Relaxed point defects in LaTe (Fm-3m)

Each is one defect in a periodic cell, named by the atoms that it adds and removes. Nearby atoms may have rearranged, and its site needn't be the most stable one. Unless it was free, the lattice is the bulk crystal's, which may come from another functional.

One interstitial H atom (HLa4Te4), relaxed in r2SCAN with the lattice free:
9
Lattice="0.1845 0.1845 -6.5194 6.7039 0.3689 -6.7039 0 -6.3349 -6.3349" pbc="T T T"
La 3.554 -5.907 -15.91
H 4.748 -4.713 -14.293
La 6.366 -5.907 -13.098
La 3.554 -3.095 -13.098
Te 6.794 -2.667 -13.092
Te 6.794 0.422 -10.003
Te 3.363 -2.852 -9.819
La 6.634 -2.826 -9.844
Te 3.109 -0.017 -6.318
